Relaxed point defects in NdZnPO (P4/nmm)

Each is one defect in a periodic cell, named by the atoms that it adds and removes. Nearby atoms may have rearranged, and its site needn't be the most stable one. Unless it was free, the lattice is the bulk crystal's, which may come from another functional.

One O vacancy (Nd16O15P16Zn16, charge +1, atomic moments summing to 0.4 μB), relaxed in r2SCAN:
63
Lattice="-7.9615 -7.9615 0 7.9615 -7.9615 0 0 -7.9615 8.8582" pbc="T T T"
O -0.996 -14.926 0.012
O -0.985 -6.964 0.021
Nd 1.007 -10.951 1.19
Nd 4.967 -10.953 1.191
Nd -2.994 -10.938 1.191
Nd 1.016 -6.965 1.211
Nd 4.964 -6.965 1.209
Nd 1.007 -2.978 1.19
Nd 0.912 -14.926 1.282
Nd -2.889 -6.964 1.298
P 2.987 -12.958 2.937
P -4.974 -8.933 2.935
P -0.998 -16.908 2.97
P -4.975 -12.932 2.957
P -0.998 -12.946 2.97
P -0.995 -8.956 2.967
P 2.987 -8.961 2.957
P -0.995 -4.976 2.967
Zn -0.995 -18.906 4.432
Zn 1.001 -16.91 4.416
Zn 2.985 -14.927 4.437
Zn -2.99 -12.941 4.425
Zn 1.001 -12.942 4.417
Zn 4.975 -12.94 4.419
Zn 2.982 -10.956 4.419
Zn -4.979 -10.935 4.417
Zn -0.995 -10.948 4.433
Zn -2.986 -8.953 4.418
Zn 1 -8.955 4.421
Zn 4.972 -8.952 4.424
Zn 2.983 -6.965 4.429
Zn 1.001 -4.977 4.421
Zn -1.017 -14.926 4.467
Zn -0.981 -6.966 4.455
P 0.996 -18.903 5.886
P -3.021 -14.926 5.924
P 0.989 -14.926 5.895
P 4.98 -14.927 5.894
P -2.991 -10.944 5.886
P 0.996 -10.949 5.887
P 4.971 -10.947 5.887
P 1.021 -6.965 5.915
Nd -4.966 -17.006 7.563
Nd 2.993 -16.9 7.639
Nd 2.993 -12.951 7.639
Nd -4.966 -12.846 7.562
Nd -0.982 -20.905 7.66
Nd -0.996 -16.905 7.663
Nd -0.996 -12.947 7.663
Nd -0.982 -8.947 7.661
O 2.99 -18.9 8.836
O 2.99 -10.952 8.837
O 1.063 -20.959 8.854
O -2.98 -20.895 8.852
O -0.992 -18.906 8.856
O -6.898 -16.854 8.856
O 0.998 -16.917 8.854
O 4.982 -16.919 8.852
O -3.049 -16.849 8.854
O 2.991 -14.926 8.855
O -3.049 -13.003 8.853
O 0.998 -12.935 8.855
O -0.992 -10.947 8.856

One P vacancy (Nd16O16P15Zn16, charge -3), loosely relaxed in r2SCAN:
63
Lattice="-7.9615 -7.9615 0 7.9615 -7.9615 0 0 -7.9615 8.8582" pbc="T T T"
O -0.916 -14.931 0.044
O 3.047 -6.969 0.035
Nd 1.028 -6.967 1.147
Nd 1.034 -10.96 1.184
Nd 5.021 -10.953 1.173
Nd -2.949 -10.948 1.175
Nd -2.923 -6.97 1.16
Nd 5.034 -6.968 1.208
Nd 1.035 -2.98 1.191
Nd 1.073 -14.932 1.286
P -1.026 -17.036 2.845
P -4.972 -12.978 2.929
P -1.029 -12.843 2.857
P -5.039 -9.013 2.943
P -1 -8.912 2.94
P 2.995 -8.911 2.927
P -1.009 -5.041 2.941
P 2.919 -12.878 2.959
Zn -2.914 -16.906 4.339
Zn -2.936 -12.932 4.346
Zn -4.908 -14.924 4.428
Zn 4.803 -13.103 4.401
Zn -5.008 -10.956 4.375
Zn 6.956 -11.002 4.375
Zn -1.002 -10.901 4.378
Zn 2.978 -10.916 4.374
Zn 1.005 -8.898 4.381
Zn -3.163 -8.795 4.395
Zn 0.998 -5.031 4.378
Zn 0.962 -16.891 4.492
Zn -0.748 -14.87 4.491
Zn -0.985 -6.972 4.487
Zn 1.012 -12.931 4.552
P -2.875 -14.928 5.818
P -2.996 -10.94 5.831
P 4.974 -10.949 5.832
P 0.975 -19.032 5.86
Zn 1.365 -14.933 5.865
P 5.069 -14.934 5.931
P 0.981 -10.81 5.865
P 1.086 -6.962 5.897
Nd -0.941 -20.938 7.639
Nd -0.92 -16.957 7.56
Nd -4.936 -16.921 7.627
Nd 3.051 -16.893 7.608
Nd 3.057 -12.971 7.609
Nd -4.932 -12.94 7.63
Nd -0.927 -12.91 7.561
Nd -0.942 -8.923 7.637
O -0.932 -14.933 8.733
O -2.929 -20.902 8.839
O -0.954 -18.907 8.801
O 3.023 -18.92 8.82
O -2.922 -16.912 8.809
O 1.036 -16.925 8.817
O 5.031 -16.92 8.839
O -4.923 -14.931 8.843
O -2.923 -12.95 8.815
O 1.036 -12.934 8.81
O -0.95 -10.957 8.796
O 3.022 -10.943 8.814
O 1.048 -20.919 8.854
O -6.915 -16.907 8.856

One Nd vacancy (Nd15O16P16Zn16, charge -3), loosely relaxed in r2SCAN:
63
Lattice="-7.9615 -7.9615 0 7.9615 -7.9615 0 0 -7.9615 8.8582" pbc="T T T"
O -3.002 -12.916 0.026
O -4.951 -10.966 0.031
O -1.012 -10.927 0.027
O 3.009 -10.927 0.031
O -2.962 -8.976 0.027
O 0.998 -8.958 0.022
O 4.96 -8.976 0.027
O -0.994 -6.966 0.023
O 2.992 -6.966 0.025
O -2.962 -4.956 0.028
O 0.998 -4.972 0.024
O -1.012 -3.005 0.029
Nd 0.995 -11.033 1.192
Nd -2.985 -10.947 1.232
Nd 4.975 -10.945 1.232
Nd -3.067 -6.966 1.197
Nd 0.996 -6.965 1.215
Nd 5.063 -6.965 1.196
Nd 0.996 -2.898 1.192
P -1.029 -16.954 2.949
P -1.027 -12.904 2.949
P -4.972 -12.937 2.989
P 3.027 -12.898 2.953
P -4.931 -8.998 2.952
P -0.991 -8.953 2.995
P 2.988 -8.954 2.99
P -0.992 -4.976 2.995
Zn 1 -16.909 4.323
Zn -0.977 -14.93 4.341
Zn 2.966 -14.929 4.339
Zn 0.998 -12.953 4.328
Zn -2.969 -16.932 4.43
Zn -6.959 -12.923 4.428
Zn -2.967 -12.921 4.43
Zn 4.965 -12.918 4.433
Zn -2.994 -8.973 4.435
Zn 1.001 -8.967 4.43
Zn -1.016 -18.891 4.453
Zn -4.955 -14.925 4.451
Zn -1.014 -10.962 4.451
Zn 3.006 -10.957 4.453
Zn -4.953 -10.934 4.454
Zn -1.015 -6.964 4.457
P 0.996 -14.932 5.834
P 0.996 -18.869 5.868
P -2.933 -14.926 5.869
P 4.922 -14.925 5.87
P -2.985 -10.952 5.946
P 0.996 -10.986 5.867
P 4.974 -10.939 5.946
P 1 -6.963 5.881
Nd -0.953 -20.933 7.696
Nd -5.006 -16.882 7.697
Nd -0.998 -16.927 7.683
Nd 3.001 -16.929 7.685
Nd -5.007 -12.973 7.697
Nd -0.998 -12.927 7.683
Nd 3 -12.927 7.685
Nd -0.953 -8.922 7.695
O 1 -20.754 8.726
O -4.823 -14.927 8.728
O 6.82 -14.928 8.721
O 1 -9.103 8.723

One interstitial P atom (Nd16O16P17Zn16, charge +1), loosely relaxed in r2SCAN:
65
Lattice="-7.9615 -7.9615 0 7.9615 -7.9615 0 0 -7.9615 8.8582" pbc="T T T"
O -0.958 -6.983 0.046
O 0.998 -8.976 0.072
O 2.999 -6.978 0.091
O -2.994 -4.996 0.084
O 1.002 -4.98 0.114
O -0.979 -2.975 0.135
O 3 -11.059 0.166
O 5.06 -8.985 0.189
Nd 0.968 -14.934 1.15
Nd -2.957 -10.973 1.11
Nd -2.951 -7.041 1.137
Nd 0.951 -10.986 1.235
Nd 1.058 -2.989 1.23
Nd 1.008 -6.983 1.271
Nd 4.997 -6.927 1.253
Nd 5 -11.002 1.354
P -4.767 -9.204 2.739
P -1.072 -12.869 2.9
P 2.897 -12.908 2.925
P -0.871 -16.881 3.037
P -4.988 -12.967 2.997
P -0.978 -8.966 2.978
P 3.027 -8.997 3.018
P -1.062 -4.985 3.015
Zn 3.147 -15.042 3.675
Zn 1.207 -17.196 4.153
Zn -1.026 -14.875 4.349
Zn 0.935 -12.774 4.333
Zn -0.933 -6.982 4.305
Zn -2.976 -12.938 4.44
Zn 4.886 -12.948 4.436
Zn -2.954 -9.045 4.401
Zn 2.974 -6.978 4.442
Zn -0.986 -18.929 4.502
Zn -2.938 -16.915 4.479
Zn -6.967 -12.941 4.452
Zn -4.894 -11.041 4.506
Zn -1.006 -10.935 4.473
Zn 2.978 -10.927 4.536
Zn 1.021 -8.936 4.464
P 2.274 -15.622 5.68
P 4.572 -14.994 5.798
P 1.04 -18.918 5.887
P -3.009 -14.91 5.898
P 4.986 -10.979 5.908
P 0.97 -10.864 5.917
P 0.885 -6.947 5.905
P 0.631 -14.408 6.02
P -2.958 -10.948 5.965
Nd -0.985 -20.9 7.621
Nd -4.973 -16.934 7.622
Nd -0.926 -16.892 7.633
Nd -4.957 -12.953 7.706
Nd 2.935 -12.966 7.695
Nd -0.988 -9.003 7.728
Nd -1.013 -12.884 7.791
Nd 3.084 -17.045 7.947
O -2.943 -16.938 8.746
O 0.976 -20.916 8.834
O -0.961 -18.911 8.787
O -4.977 -14.958 8.849
O 6.951 -14.929 8.827
O 4.979 -12.975 8.799
O 2.99 -10.962 8.8
O 1.007 -8.969 8.857

One interstitial P atom (Nd16O16P17Zn16, charge +3), loosely relaxed in r2SCAN:
65
Lattice="-7.9615 -7.9615 0 7.9615 -7.9615 0 0 -7.9615 8.8582" pbc="T T T"
O -0.997 -10.965 0.036
O 2.993 -10.969 0.036
O -2.961 -8.986 0.039
O 4.954 -8.988 0.035
O -2.959 -12.945 0.068
O -4.954 -10.96 0.053
O -3.007 -4.986 0.074
O -1.017 -2.997 0.054
Nd 0.989 -15.013 0.96
Nd -2.99 -10.95 1.237
Nd 0.998 -10.943 1.182
Nd 4.975 -10.948 1.244
Nd -2.968 -7.001 1.204
Nd 0.999 -6.98 1.189
Nd 4.957 -6.996 1.198
Nd 0.996 -3.016 1.192
P -1.022 -16.928 2.992
P -4.902 -12.958 2.983
P -4.943 -8.964 2.993
P -0.987 -8.987 2.951
P 2.987 -8.977 2.951
P -1.06 -5.003 2.986
P -0.828 -12.944 3.167
P 2.825 -12.933 3.171
P 1.005 -14.199 3.602
Zn 0.997 -17.179 4.257
Zn -6.964 -12.938 4.44
Zn -2.915 -9.039 4.424
Zn 4.918 -9.034 4.427
Zn 1.001 -8.843 4.359
Zn -0.976 -6.986 4.441
Zn 2.967 -6.981 4.437
Zn -4.938 -11 4.457
Zn 6.926 -11.002 4.456
Zn -0.98 -10.842 4.523
Zn 2.971 -10.837 4.52
Zn -1.242 -15.122 4.561
Zn 3.229 -15.144 4.575
Zn -3.027 -13 4.564
Zn 5.015 -13.003 4.561
Zn 0.997 -12.47 5.025
P 1.002 -14.779 5.761
P 0.996 -18.889 5.9
P -2.961 -10.995 5.926
P 4.951 -10.987 5.927
P 0.998 -6.919 5.896
P -3.054 -14.982 5.985
P 5.047 -14.989 5.981
P 0.997 -10.599 6.076
Nd -1 -20.892 7.654
Nd -1.011 -16.972 7.68
Nd 3.01 -16.977 7.679
Nd -4.922 -16.944 7.673
Nd -4.964 -12.938 7.663
Nd -1.053 -12.926 7.735
Nd 3.049 -12.926 7.736
Nd -1.044 -8.98 7.665
O 0.995 -20.888 8.82
O 0.998 -16.92 8.824
O -0.986 -14.95 8.844
O 2.984 -14.952 8.836
O -4.925 -14.943 8.827
O 6.918 -14.941 8.811
O 0.995 -12.951 8.839
O 0.994 -9.038 8.799

One interstitial P atom (Nd16O16P17Zn16, charge -1), loosely relaxed in r2SCAN:
65
Lattice="-7.9615 -7.9615 0 7.9615 -7.9615 0 0 -7.9615 8.8582" pbc="T T T"
O -0.987 -14.913 0.011
O 0.984 -12.944 0.017
O -6.959 -8.952 0.015
O -4.99 -6.986 0.01
O -0.978 -6.978 0.033
O 2.975 -6.965 0.027
O 2.986 -11.001 0.116
O 1.003 -8.968 0.082
O 5.031 -8.959 0.121
O -3.044 -4.991 0.1
O 0.997 -4.972 0.093
O -0.991 -2.939 0.118
Nd -2.993 -10.946 1.095
Nd 0.99 -14.93 1.209
Nd 0.949 -10.948 1.218
Nd -2.993 -7.027 1.203
Nd 4.971 -6.915 1.211
Nd 1.046 -2.982 1.224
Nd 4.97 -10.953 1.326
Nd 0.996 -6.972 1.262
P -1.129 -12.786 2.829
P -4.843 -9.108 2.833
P -1.026 -16.813 2.978
P -4.977 -12.98 2.96
P 3.02 -13.048 2.982
P 2.992 -8.972 2.983
P -0.997 -8.92 2.959
P -1.006 -4.959 2.975
Zn 1.018 -17.2 4.065
Zn 0.974 -12.655 4.07
Zn 3.102 -15.09 4.383
Zn -1.124 -14.762 4.374
Zn -3.017 -12.907 4.442
Zn -4.944 -11 4.437
Zn -1.034 -10.896 4.438
Zn -2.957 -8.987 4.441
Zn -0.998 -18.919 4.455
Zn -2.984 -16.888 4.472
Zn 4.982 -12.966 4.472
Zn 2.986 -10.936 4.455
Zn 0.991 -8.887 4.466
Zn -0.98 -6.958 4.454
Zn 2.958 -6.975 4.468
Zn 0.996 -5.047 4.458
P 1.023 -19.043 5.844
P 1.402 -15.884 5.842
P 0.568 -13.97 5.849
P 0.964 -10.821 5.845
P 5.044 -14.953 5.913
P -3.06 -14.904 5.91
P -2.988 -10.946 5.94
P 4.975 -10.948 5.885
P 0.985 -6.964 5.931
Nd -0.983 -20.915 7.625
Nd -4.987 -16.905 7.616
Nd -0.91 -16.898 7.626
Nd 2.908 -12.97 7.623
Nd -4.981 -12.95 7.698
Nd -0.987 -8.951 7.704
Nd 3.065 -16.991 7.812
Nd -1.053 -12.874 7.82
O -0.974 -18.895 8.779
O -2.974 -16.909 8.759
O 4.955 -12.948 8.773
O 2.961 -10.961 8.774

One interstitial P atom (Nd16O16P17Zn16, charge -3), loosely relaxed in r2SCAN:
65
Lattice="-7.9615 -7.9615 0 7.9615 -7.9615 0 0 -7.9615 8.8582" pbc="T T T"
O -3.003 -12.903 0.01
O -0.978 -10.88 0.017
O 1.004 -8.928 0.035
O -0.95 -6.95 0.01
Nd 0.998 -14.862 1.057
Nd -3.024 -10.916 1.126
Nd -3.022 -6.907 1.094
Nd 1.007 -2.97 1.088
Nd 1.013 -10.929 1.214
Nd 4.98 -10.928 1.187
Nd 1.013 -6.922 1.202
Nd 4.982 -6.93 1.183
P -5.027 -9.73 2.809
P -0.932 -16.895 2.935
P -0.965 -12.928 2.911
P 2.989 -12.666 2.919
P 2.985 -8.861 2.931
P -0.992 -4.928 2.898
P 2.936 -15.499 2.991
P -4.974 -12.969 2.987
P -1.158 -8.933 3.036
Zn 1.118 -16.976 4.388
Zn -2.937 -16.856 4.4
Zn -0.892 -14.919 4.364
Zn -2.934 -12.964 4.381
Zn 1.109 -12.98 4.376
Zn 4.896 -12.902 4.364
Zn -1.007 -10.977 4.404
Zn 6.959 -10.936 4.378
Zn 2.985 -10.811 4.383
Zn 0.929 -8.904 4.373
Zn 2.994 -6.951 4.398
Zn -1.107 -6.923 4.391
Zn 0.952 -4.974 4.383
Zn -3.213 -9.16 4.528
Zn -4.986 -11.094 4.699
Zn 3.117 -15.406 5.221
P 0.982 -10.887 5.837
P 4.999 -10.837 5.846
P 0.985 -6.934 5.841
P 0.917 -18.939 5.946
P -2.926 -14.913 5.851
P 0.927 -14.811 5.985
P 5.151 -14.587 6.037
P -2.91 -11.106 5.981
Nd -4.971 -16.893 7.527
Nd -1.007 -20.819 7.634
Nd -0.967 -16.878 7.649
Nd -4.965 -12.879 7.591
Nd -0.97 -12.931 7.613
Nd 3.012 -12.938 7.572
Nd -1.004 -8.911 7.589
Nd 2.996 -16.919 7.681
O -4.976 -14.884 8.676
O 2.986 -10.932 8.676
O 1.005 -20.826 8.799
O -3.007 -16.879 8.779
O 6.929 -14.89 8.798
O -2.983 -12.888 8.812
O 1.021 -12.931 8.82
O -1.005 -10.914 8.791
O 0.998 -8.923 8.754
O 2.994 -18.896 8.852
O 4.994 -16.892 8.851
O 2.999 -14.892 8.854

One interstitial P atom (Nd16O16P17Zn16, charge +2, atomic moments summing to 0.6 μB), loosely relaxed in r2SCAN:
65
Lattice="-7.9615 -7.9615 0 7.9615 -7.9615 0 0 -7.9615 8.8582" pbc="T T T"
O -4.957 -10.971 0.046
O -0.996 -10.971 0.04
O 2.989 -10.976 0.041
O -2.962 -8.989 0.047
O 4.954 -8.989 0.041
O -1.014 -3.008 0.044
O -2.971 -12.954 0.051
O -3.001 -4.995 0.054
Nd 0.987 -15.029 1.012
Nd -2.99 -10.967 1.246
Nd 0.995 -10.957 1.198
Nd 4.978 -10.964 1.245
Nd -2.969 -6.996 1.216
Nd 0.994 -6.98 1.189
Nd 4.958 -6.993 1.213
Nd 0.993 -3.02 1.203
P -0.994 -8.968 2.95
P -1.01 -16.947 3
P -4.96 -12.96 2.984
P -4.955 -8.986 3.001
P 2.991 -8.967 2.951
P -1.008 -4.997 2.986
P -1.006 -12.92 3.094
P 3.011 -12.915 3.093
P 1.036 -14.069 3.629
Zn 0.999 -8.863 4.343
Zn 0.999 -17.108 4.364
Zn -2.937 -9.018 4.43
Zn 4.936 -9.017 4.431
Zn -0.974 -6.984 4.443
Zn 2.966 -6.983 4.441
Zn -1.215 -15.071 4.519
Zn 3.217 -15.087 4.528
Zn -6.964 -12.955 4.46
Zn -3.052 -12.976 4.527
Zn 5.052 -12.977 4.537
Zn -4.964 -10.993 4.468
Zn 6.955 -10.99 4.467
Zn -1.027 -10.868 4.472
Zn 3.011 -10.871 4.478
Zn 0.973 -12.463 5.046
P 1.007 -14.889 5.772
P 0.996 -18.928 5.927
P -2.981 -10.977 5.935
P 4.972 -10.971 5.937
P 0.996 -6.952 5.906
P -3.046 -14.971 5.967
P 5.043 -14.973 5.968
P 1.001 -10.6 6.064
Nd -0.997 -20.9 7.664
Nd -1.008 -16.974 7.685
Nd 3.003 -16.978 7.683
Nd -4.917 -16.948 7.674
Nd -4.969 -12.947 7.669
Nd -1.048 -12.94 7.721
Nd 3.041 -12.941 7.718
Nd -1.049 -8.985 7.668
O 0.994 -20.909 8.847
O 0.996 -16.933 8.843
O -4.933 -14.953 8.841
O -0.988 -14.951 8.845
O 2.984 -14.952 8.843
O 6.923 -14.951 8.824
O 0.995 -12.953 8.835
O 0.994 -9.041 8.804

One interstitial P atom (Nd16O16P17Zn16, charge -2, atomic moments summing to 0.5 μB), loosely relaxed in r2SCAN:
65
Lattice="-7.9615 -7.9615 0 7.9615 -7.9615 0 0 -7.9615 8.8582" pbc="T T T"
O -0.975 -10.897 0.002
O 1.005 -8.931 0.018
O 4.984 -8.932 0.005
Nd 0.996 -14.861 1.074
Nd -3.012 -10.926 1.121
Nd -3.004 -6.896 1.066
Nd 1 -2.974 1.112
Nd 1.013 -10.926 1.205
Nd 4.969 -10.928 1.187
Nd 1.008 -6.933 1.196
Nd 4.976 -6.933 1.184
P -0.932 -16.906 2.938
P -0.974 -12.917 2.918
P 2.989 -12.68 2.93
P -5 -9.736 2.868
P 2.995 -8.872 2.939
P -1.005 -4.955 2.915
P 2.981 -15.503 2.994
P -4.974 -12.965 2.991
P -1.079 -8.942 2.967
Zn 1.087 -16.98 4.389
Zn -2.942 -16.873 4.397
Zn -0.923 -14.914 4.353
Zn -2.941 -12.944 4.385
Zn 1.081 -12.946 4.379
Zn 4.906 -12.935 4.377
Zn -0.99 -10.952 4.402
Zn 6.956 -10.951 4.388
Zn 2.989 -10.821 4.397
Zn -3.118 -9.067 4.398
Zn 0.964 -8.915 4.381
Zn -1.073 -6.954 4.374
Zn 2.992 -6.953 4.396
Zn 0.955 -4.983 4.383
Zn -4.984 -11.118 4.72
Zn 3.032 -15.168 5.177
P 0.974 -6.946 5.848
P 0.914 -18.939 5.95
P -2.936 -14.905 5.854
P 0.981 -10.896 5.857
P 4.998 -10.887 5.861
P 0.881 -14.828 5.987
P 5.131 -14.762 6.024
P -2.914 -10.996 5.958
Nd -4.975 -16.894 7.546
Nd -1.001 -20.842 7.628
Nd -0.97 -16.887 7.643
Nd -4.978 -12.883 7.586
Nd -0.97 -12.913 7.616
Nd 2.995 -12.923 7.604
Nd -0.997 -8.924 7.62
Nd 2.993 -16.908 7.672
O -4.981 -14.882 8.689
O 2.982 -10.928 8.71
O 1.003 -20.834 8.799
O 2.99 -18.891 8.835
O -3.007 -16.885 8.785
O -0.946 -14.906 8.849
O 2.994 -14.894 8.849
O 6.933 -14.893 8.813
O -2.989 -12.878 8.788
O 1.015 -12.927 8.828
O 4.96 -12.912 8.847
O -1.006 -10.918 8.814
O 1.009 -8.926 8.787

One interstitial Nd atom (Nd17O16P16Zn16, charge +3), loosely relaxed in r2SCAN:
65
Lattice="-7.9615 -7.9615 0 7.9615 -7.9615 0 0 -7.9615 8.8582" pbc="T T T"
O -2.997 -4.982 0.032
O 0.953 -12.943 0.128
O 2.976 -10.94 0.078
O -4.986 -6.994 0.101
Nd 2.969 -12.946 1.043
Nd 0.766 -15.163 1.242
Nd -3.027 -10.988 1.153
Nd 0.77 -10.723 1.239
Nd 5.185 -10.744 1.226
Nd -2.773 -7.18 1.23
Nd 1.035 -6.931 1.16
Nd 4.933 -6.934 1.154
Nd 1.033 -3.029 1.159
P -4.971 -12.944 2.9
P -0.969 -12.941 2.943
P -4.978 -8.944 2.948
P -1.023 -4.979 2.946
P -0.997 -16.924 2.985
P -0.996 -8.959 2.984
P 2.984 -8.976 2.953
P 3.004 -12.934 3.67
Zn -2.954 -12.944 4.298
Zn -4.981 -10.929 4.311
Zn 2.981 -6.99 4.326
Zn 0.971 -4.98 4.295
Zn 1.004 -16.925 4.422
Zn -0.999 -14.924 4.431
Zn -0.998 -10.956 4.43
Zn 6.973 -10.957 4.431
Zn -2.992 -8.96 4.414
Zn 1.002 -8.953 4.424
Zn 4.971 -8.956 4.419
Zn -0.988 -6.962 4.432
Zn 2.987 -15.088 4.648
Zn 0.842 -12.944 4.616
Zn 5.149 -12.942 4.641
Zn 2.986 -10.785 4.661
P 1.031 -18.946 5.856
P -3.015 -14.901 5.86
P -3.017 -10.978 5.853
P 1.03 -6.934 5.862
P 0.919 -14.998 5.958
P 5.055 -15.014 5.963
P 0.917 -10.886 5.959
P 5.057 -10.869 5.965
Nd -4.921 -12.929 6.972
Nd -0.993 -16.921 7.539
Nd -0.995 -8.964 7.539
Nd 2.985 -16.947 7.646
Nd -1.008 -12.944 7.648
Nd 2.989 -12.941 7.566
Nd -0.965 -20.905 7.653
Nd -4.977 -16.895 7.652
O -1.021 -18.888 8.814
O -2.966 -16.941 8.817
O 0.975 -16.892 8.811
O 4.992 -16.904 8.817
O 6.937 -14.959 8.815
O -0.968 -14.949 8.82
O 2.986 -14.93 8.796
O 1.001 -12.941 8.803
O 4.975 -12.941 8.794
O 2.986 -10.951 8.797
O -0.971 -10.937 8.819
O 0.971 -8.992 8.81

One interstitial Zn atom (Nd16O16P16Zn17, charge +2), loosely relaxed in r2SCAN:
65
Lattice="-7.9615 -7.9615 0 7.9615 -7.9615 0 0 -7.9615 8.8582" pbc="T T T"
O 1.094 -12.942 0.084
O 2.984 -11.058 0.067
O -4.98 -6.865 0.083
O -3.091 -4.979 0.052
Zn 2.964 -12.956 1.017
Nd 0.882 -15.044 1.242
Nd -3.007 -10.967 1.169
Nd 5.075 -10.856 1.229
Nd 0.891 -10.842 1.234
Nd -2.879 -7.067 1.231
Nd 4.953 -6.952 1.172
Nd 1.015 -6.949 1.172
Nd 1.011 -3.01 1.174
P -4.969 -12.939 2.912
P -0.979 -12.938 2.94
P 2.989 -8.963 2.943
P -4.973 -8.949 2.947
P -0.999 -4.979 2.941
P -0.993 -16.922 2.974
P -0.993 -8.959 2.973
P 2.997 -12.934 3.213
Zn -2.97 -12.942 4.337
Zn 0.99 -4.982 4.333
Zn 1 -16.92 4.422
Zn -0.996 -14.924 4.432
Zn -0.996 -10.95 4.434
Zn 6.967 -10.951 4.432
Zn -4.98 -10.935 4.36
Zn -2.984 -8.955 4.42
Zn 1 -8.956 4.419
Zn 4.977 -8.958 4.419
Zn -0.994 -6.965 4.434
Zn 2.982 -6.979 4.36
Zn 2.985 -15.011 4.518
Zn 0.915 -12.936 4.496
Zn 5.076 -12.937 4.497
Zn 2.986 -10.852 4.514
P 1.016 -18.935 5.867
P -3.006 -14.908 5.87
P 0.972 -14.946 5.912
P 4.999 -14.948 5.913
P -3.006 -10.971 5.867
P 0.975 -10.929 5.913
P 4.997 -10.928 5.914
P 1.018 -6.947 5.871
Nd -4.947 -12.931 7.219
Nd -0.992 -16.92 7.598
Nd 2.995 -12.94 7.616
Nd -0.996 -8.964 7.596
Nd -0.944 -20.904 7.68
Nd 2.987 -16.963 7.669
Nd -4.973 -16.875 7.676
Nd -1.024 -12.942 7.668
O -0.994 -18.904 8.836
O -2.979 -16.917 8.836
O 0.992 -16.918 8.834
O 4.978 -16.925 8.836
O -0.989 -14.934 8.837
O 2.988 -14.939 8.819
O 6.964 -14.942 8.837
O 0.992 -12.94 8.819
O 4.987 -12.94 8.82
O -0.993 -10.949 8.837
O 2.986 -10.941 8.82
O 0.987 -8.963 8.834

O in place of one Nd atom (Nd15O17P16Zn16, charge -1), loosely relaxed in r2SCAN:
64
Lattice="-7.9615 -7.9615 0 7.9615 -7.9615 0 0 -7.9615 8.8582" pbc="T T T"
O -1.026 -10.936 0.014
O 3.016 -10.914 0.037
O -2.976 -8.985 0.016
O 0.985 -8.969 0.036
O -1.007 -6.976 0.038
O 5.018 -5.049 0.023
O -2.951 -4.946 0.036
O 2.911 -2.942 0.026
O 2.984 -6.976 0.063
O 0.984 -4.976 0.062
O 0.462 -15.438 0.525
Nd -2.996 -10.954 1.211
Nd 0.992 -11.033 1.201
Nd 4.981 -10.938 1.218
Nd -3.069 -6.964 1.209
Nd 0.967 -6.99 1.245
Nd 4.983 -7.009 1.261
Nd 0.948 -2.971 1.261
P -1.046 -16.967 2.97
P -4.97 -12.937 2.964
P -1.02 -12.919 2.963
P 3.036 -12.892 2.995
P -4.95 -8.985 2.96
P -1.001 -8.969 2.988
P 3.003 -8.955 2.988
P -0.992 -4.96 2.988
Zn 0.989 -16.897 4.335
Zn 1.003 -12.96 4.346
Zn -4.968 -14.926 4.444
Zn -0.968 -14.938 4.366
Zn 2.966 -14.927 4.377
Zn -6.959 -12.93 4.426
Zn -2.973 -12.938 4.419
Zn -1.01 -10.976 4.442
Zn -4.972 -10.935 4.428
Zn -3.006 -8.971 4.419
Zn 1.001 -8.961 4.422
Zn -1 -6.963 4.433
Zn -1.033 -18.894 4.474
Zn -2.973 -16.949 4.457
Zn 4.975 -12.907 4.461
Zn 3.009 -10.953 4.482
P 0.988 -18.874 5.869
P -2.949 -14.934 5.873
P 1.003 -14.922 5.869
P 4.978 -14.933 5.906
P -3.008 -10.968 5.93
P 0.987 -10.947 5.91
P 0.996 -6.964 5.88
P 4.965 -10.948 5.991
Nd -1.118 -9.083 7.448
Nd -0.916 -20.856 7.645
Nd -0.994 -16.918 7.679
Nd 2.951 -16.925 7.677
Nd -4.936 -16.841 7.65
Nd -4.999 -12.963 7.701
Nd -0.998 -12.972 7.677
Nd 2.981 -12.942 7.714
O 0.983 -20.745 8.711
O -4.822 -14.938 8.721
O 4.992 -16.892 8.823
O 7.111 -15.085 8.811
O -0.969 -10.929 8.825
O 0.839 -8.804 8.812

O in place of one Nd atom (Nd15O17P16Zn16, charge -3), loosely relaxed in r2SCAN:
64
Lattice="-7.9615 -7.9615 0 7.9615 -7.9615 0 0 -7.9615 8.8582" pbc="T T T"
O 3.039 -10.968 0.01
O 1.025 -9.002 0.016
Nd 1.007 -11.061 1.134
Nd -2.975 -10.958 1.126
Nd -3.038 -7.003 1.107
Nd 1.009 -6.975 1.13
Nd 5.078 -6.974 1.123
Nd 1.033 -2.936 1.093
Nd 5.017 -10.976 1.178
P -1.11 -12.824 2.841
P -4.886 -9.047 2.835
P -1.03 -16.911 2.884
P -4.99 -12.966 2.903
P 3.009 -8.998 2.915
P -0.981 -8.922 2.917
P -0.996 -4.957 2.935
P 2.963 -12.992 2.991
Zn 0.989 -16.943 4.148
Zn -1.183 -14.849 4.147
Zn 0.906 -12.678 4.139
Zn 2.994 -15.02 4.319
Zn -3.028 -12.883 4.384
Zn 4.972 -12.944 4.414
Zn 3.023 -10.962 4.42
Zn -4.956 -10.939 4.353
Zn -1.059 -10.885 4.398
Zn 6.966 -10.926 4.402
Zn -2.99 -8.962 4.363
Zn 4.986 -9.005 4.378
Zn 1.018 -8.931 4.359
Zn -0.978 -6.955 4.402
Zn 3.003 -6.989 4.364
Zn 1.015 -4.975 4.39
O 0.211 -13.967 5.567
P 1.029 -18.892 5.784
P 5.012 -14.955 5.826
P -2.967 -14.943 5.794
P 0.988 -10.892 5.801
P 1.03 -6.959 5.819
P 1.177 -15.33 5.861
P 4.999 -10.956 5.891
P -3 -10.946 5.891
Nd -0.919 -20.965 7.623
Nd -0.941 -16.97 7.609
Nd -4.99 -16.89 7.614
Nd -4.987 -12.997 7.642
Nd 3.041 -12.974 7.592
Nd -0.994 -12.936 7.593
Nd -0.919 -8.922 7.646
Nd 3.036 -16.968 7.679
O 1.022 -20.778 8.666
O -4.809 -14.949 8.666
O 6.856 -14.935 8.683
O 1.03 -9.109 8.676
O -0.984 -18.918 8.805
O -2.938 -16.953 8.778
O 5 -16.963 8.847
O -0.964 -14.95 8.774
O 3.024 -14.948 8.838
O 1.024 -12.969 8.75
O -2.95 -12.941 8.838
O 4.973 -12.939 8.786
O -0.984 -10.976 8.817
O 3.024 -10.999 8.771
